Relaxed crystal structures

Gd3BiMnTi3O14 (R-3m), relaxed in r2SCAN:
{"group": "R-3m", "cell": {"a": 7.214, "c": 17.484}, "sites": [["Mn", "3a", 0, 0, 0], ["Ti", "9d", 0.5, 0, 0.5], ["Bi", "3b", 0, 0, 0.5], ["Gd", "9e", 0.5, 0, 0], ["O", "6c", 0, 0, 0.372], ["O", "18h", 0.8687, 0.1313, 0.057], ["O", "18h", 0.1331, 0.8669, 0.1942]]}

GdBiFe2O6 (Pmn21), relaxed in HSEsol:
{"group": "Pmn2_1", "cell": {"a": 7.648, "b": 5.595, "c": 5.332}, "sites": [["Gd", "2a", 0, 0.8155, 0.983], ["Bi", "2a", 0, 0.2976, 0.5074], ["Fe", "4b", 0.2521, 0.2563, 0.0001], ["O", "2a", 0, 0.2151, 0.098], ["O", "2a", 0, 0.7261, 0.4001], ["O", "4b", 0.1992, 0.0458, 0.7041], ["O", "4b", 0.2028, 0.558, 0.8139]]}
